Relaxed structures from a DFT study of a free-standing (001) film of 8 cation layers cut from polar orthorhombic (Pca21) HfO2; polar axis c, with 2 H2O taken up on each face per 26 Å² cell, faces named by its polarization as cut

They can include metastable forms, forms that only their symmetry keeps from distorting, and reference structures, such as a clean host or a free molecule. Many lattices were held, and may come from another functional. Learned potentials proposed many of the starting structures, and made any amorphous part.

A film (8 H, 16 Hf and 36 O atoms), relaxed in r2SCAN+rVV10:
60
Lattice="5.0147 0 0 0 5.2247 0 0 0 36.4" pbc="T T F"
H 2.567 2.336 6.99
H 2.448 4.949 6.99
O 2.162 0.058 7.843
O 2.853 2.671 7.843
H 0.918 1.207 7.998
H 4.097 3.819 7.998
O 0.301 1.92 8.267
O 4.714 4.532 8.268
Hf 3.627 0.985 9.14
Hf 1.388 3.597 9.14
O 2.31 2.034 10.261
O 2.705 4.646 10.261
O 4.823 0.722 10.778
O 0.192 3.334 10.778
Hf 1.08 1.81 11.91
Hf 3.935 4.422 11.91
O 2.491 0.553 12.838
O 2.524 3.165 12.838
O 0.019 0.412 13.311
O 4.996 3.025 13.311
Hf 3.568 1.764 14.231
Hf 1.448 4.376 14.231
O 2.909 0.055 15.294
O 2.107 2.667 15.293
O 4.618 1.787 15.986
O 0.399 4.399 15.987
Hf 3.958 0.084 17.049
Hf 1.058 2.697 17.049
O 2.479 1.413 17.941
O 2.538 4.026 17.941
O 0.03 1.309 18.455
O 4.987 3.921 18.455
Hf 1.451 0.026 19.347
Hf 3.566 2.639 19.347
O 2.909 0.935 20.41
O 2.108 3.547 20.409
O 0.405 0.061 21.104
O 4.613 2.673 21.103
Hf 3.956 0.964 22.166
Hf 1.061 3.576 22.166
O 2.49 2.315 23.085
O 2.528 4.927 23.085
O 0.018 2.178 23.558
O 5 4.79 23.559
Hf 1.43 0.92 24.486
Hf 3.588 3.533 24.486
O 2.701 2.01 25.618
O 2.317 4.623 25.618
O 0.201 0.703 26.136
O 4.818 3.315 26.135
Hf 3.898 1.751 27.257
Hf 1.121 4.364 27.257
O 2.209 0.816 28.129
O 2.81 3.429 28.129
H 1.591 1.529 28.397
H 3.428 4.141 28.397
O 4.671 0.068 28.553
O 0.348 2.68 28.553
H 4.952 0.395 29.41
H 0.067 3.008 29.41

A film (8 H, 16 Hf and 36 O atoms), relaxed in r2SCAN+rVV10:
60
Lattice="5.0147 0 0 0 5.2247 0 0 0 36.5" pbc="T T F"
H 2.507 2.364 7.018
H 4.906 2.217 7.48
H 1.369 0.576 7.859
O 2.862 2.572 7.886
O 2.122 5.178 7.955
H 4.006 3.828 8.055
O 0.29 1.872 8.287
O 4.686 4.476 8.328
Hf 3.569 0.893 9.196
Hf 1.398 3.567 9.204
O 2.271 1.972 10.299
O 2.724 4.569 10.356
O 4.804 0.717 10.834
O 0.22 3.335 10.859
Hf 1.076 1.787 11.973
Hf 3.951 4.402 11.992
O 2.496 0.533 12.904
O 2.531 3.139 12.902
O 0.029 0.4 13.38
O 5.001 3.008 13.385
Hf 3.571 1.746 14.298
Hf 1.456 4.357 14.298
O 2.914 0.039 15.362
O 2.115 2.653 15.364
O 4.625 1.772 16.054
O 0.404 4.385 16.053
Hf 3.964 0.072 17.118
Hf 1.063 2.684 17.119
O 2.485 1.402 18.011
O 2.542 4.015 18.012
O 0.035 1.297 18.524
O 4.992 3.909 18.523
Hf 1.456 0.015 19.417
Hf 3.571 2.628 19.417
O 2.904 0.933 20.485
O 2.122 3.544 20.484
O 0.401 0.042 21.17
O 4.627 2.654 21.169
Hf 3.961 0.953 22.237
Hf 1.067 3.565 22.237
O 2.495 2.305 23.158
O 2.533 4.917 23.158
O 0.022 2.165 23.629
O 5.005 4.778 23.629
Hf 1.434 0.909 24.558
Hf 3.593 3.521 24.558
O 2.707 1.996 25.689
O 2.32 4.609 25.69
O 0.206 0.691 26.209
O 4.822 3.303 26.208
Hf 3.902 1.74 27.33
Hf 1.125 4.353 27.33
O 2.213 0.805 28.202
O 2.814 3.418 28.201
H 1.595 1.518 28.47
H 3.432 4.13 28.469
O 4.675 0.057 28.626
O 0.352 2.669 28.626
H 4.958 0.386 29.482
H 0.07 2.999 29.482

A film (8 H, 16 Hf and 36 O atoms), relaxed in r2SCAN+rVV10:
60
Lattice="5.0147 0 0 0 5.2247 0 0 0 36.5" pbc="T T F"
H 2.507 2.376 7.003
H 4.906 2.229 7.464
H 1.37 0.587 7.843
O 2.863 2.584 7.87
O 2.122 5.19 7.939
H 4.007 3.839 8.039
O 0.29 1.883 8.27
O 4.687 4.487 8.313
Hf 3.569 0.904 9.18
Hf 1.398 3.578 9.189
O 2.27 1.982 10.283
O 2.725 4.579 10.34
O 4.803 0.73 10.819
O 0.221 3.348 10.845
Hf 1.076 1.798 11.957
Hf 3.951 4.413 11.977
O 2.496 0.543 12.888
O 2.531 3.15 12.886
O 0.03 0.411 13.365
O 5 3.019 13.37
Hf 3.571 1.756 14.283
Hf 1.456 4.366 14.282
O 2.926 0.038 15.34
O 2.103 2.652 15.341
O 4.612 1.79 16.044
O 0.416 4.403 16.044
Hf 3.965 0.079 17.102
Hf 1.063 2.691 17.103
O 2.483 1.406 17.993
O 2.544 4.018 17.992
O 0.037 1.303 18.509
O 4.99 3.915 18.508
Hf 1.457 0.018 19.399
Hf 3.57 2.63 19.399
O 2.924 0.918 20.458
O 2.102 3.53 20.456
O 0.421 0.061 21.163
O 4.608 2.671 21.16
Hf 3.962 0.955 22.219
Hf 1.062 3.565 22.219
O 2.492 2.301 23.131
O 2.537 4.909 23.136
O 0.023 2.171 23.615
O 5.002 4.778 23.613
Hf 1.442 0.906 24.524
Hf 3.582 3.522 24.543
O 2.726 1.972 25.656
O 2.294 4.589 25.682
O 0.215 0.739 26.16
O 4.776 3.336 26.217
Hf 3.903 1.739 27.312
Hf 1.059 4.414 27.32
O 2.177 0.83 28.188
O 2.795 3.434 28.229
H 1.497 1.478 28.462
O 4.627 0.128 28.56
O 0.353 2.734 28.631
H 3.874 4.73 28.657
H 2.397 3.09 29.036
H 5.012 2.943 29.497

A film (8 H, 16 Hf and 36 O atoms), relaxed in r2SCAN+rVV10:
60
Lattice="5.0147 0 0 0 5.2247 0 0 0 36.5" pbc="T T F"
H 2.025 0.717 6.979
H 2.464 2.861 7.441
O 2.247 1.307 7.703
O 2.619 3.808 7.719
H 3.806 1.584 7.92
H 1.666 4.152 7.928
O 4.551 2.06 8.376
O 0.401 4.69 8.414
Hf 1.047 1.133 9.415
Hf 3.976 3.805 9.421
O 2.465 2.442 10.318
O 2.54 5.063 10.304
O 0.024 2.579 10.802
O 4.981 5.187 10.872
Hf 3.556 1.245 11.724
Hf 1.453 3.841 11.72
O 2.082 0.349 12.767
O 2.941 2.971 12.773
O 4.59 1.189 13.495
O 0.434 3.791 13.494
Hf 1.058 0.299 14.54
Hf 3.963 2.912 14.546
O 2.477 1.587 15.429
O 2.542 4.201 15.432
O 0.035 1.687 15.953
O 4.985 4.301 15.95
Hf 3.564 0.364 16.839
Hf 1.454 2.976 16.839
O 2.945 2.098 17.884
O 2.074 4.709 17.886
O 4.58 0.302 18.616
O 0.437 2.915 18.614
Hf 3.961 2.035 19.661
Hf 1.056 4.648 19.66
O 2.475 0.712 20.546
O 2.541 3.324 20.549
O 0.033 0.811 21.071
O 4.983 3.422 21.068
Hf 1.453 2.099 21.96
Hf 3.562 4.71 21.954
O 2.936 1.208 23.005
O 2.076 3.83 23.006
O 0.429 2.046 23.733
O 4.585 4.649 23.727
Hf 3.969 1.15 24.776
Hf 1.058 3.778 24.78
O 2.544 2.432 25.628
O 2.487 5.04 25.698
O 4.985 2.555 26.196
O 0.046 5.176 26.182
Hf 1.464 1.26 27.085
Hf 3.549 3.812 27.079
O 2.975 0.332 28.124
O 2.11 2.928 28.086
H 3.721 0.809 28.58
H 0.845 3.465 28.572
O 0.265 1.085 28.797
O 4.906 3.808 28.781
H 0.047 4.755 29.059
H 0.487 1.675 29.521

A film (8 H, 16 Hf and 36 O atoms), relaxed in r2SCAN+rVV10:
60
Lattice="5.0147 0 0 0 5.2247 0 0 0 36.3" pbc="T T F"
H 2.338 0.414 7.006
H 2.681 3.028 7.004
O 2.269 1.241 7.506
O 2.749 3.854 7.506
H 3.689 1.56 7.786
H 1.329 4.173 7.786
O 4.523 1.965 8.218
O 0.495 4.577 8.218
Hf 1.084 1.146 9.196
Hf 3.934 3.758 9.196
O 2.473 2.442 10.108
O 2.545 5.054 10.108
O 0.033 2.571 10.607
O 4.985 5.184 10.607
Hf 3.573 1.233 11.508
Hf 1.445 3.845 11.508
O 2.079 0.355 12.554
O 2.939 2.967 12.553
O 4.588 1.184 13.28
O 0.429 3.797 13.279
Hf 1.06 0.299 14.327
Hf 3.958 2.912 14.327
O 2.477 1.587 15.214
O 2.541 4.2 15.214
O 0.035 1.687 15.735
O 4.983 4.299 15.735
Hf 3.565 0.363 16.622
Hf 1.453 2.975 16.622
O 2.944 2.096 17.668
O 2.075 4.707 17.669
O 4.582 0.302 18.397
O 0.435 2.914 18.395
Hf 3.961 2.033 19.442
Hf 1.057 4.646 19.442
O 2.475 0.71 20.327
O 2.541 3.321 20.33
O 4.983 3.42 20.848
O 0.034 0.809 20.851
Hf 1.453 2.097 21.739
Hf 3.562 4.708 21.733
O 2.935 1.206 22.784
O 2.078 3.827 22.786
O 0.429 2.044 23.511
O 4.586 4.648 23.505
Hf 3.969 1.148 24.554
Hf 1.058 3.776 24.559
O 2.544 2.43 25.407
O 2.487 5.038 25.476
O 4.985 2.553 25.973
O 0.046 5.174 25.959
Hf 1.464 1.258 26.863
Hf 3.55 3.81 26.856
O 2.972 0.328 27.903
O 2.111 2.925 27.864
H 0.848 3.465 28.347
H 3.719 0.806 28.357
O 0.26 1.087 28.573
O 4.909 3.809 28.556
H 0.048 4.756 28.835
H 0.478 1.68 29.296
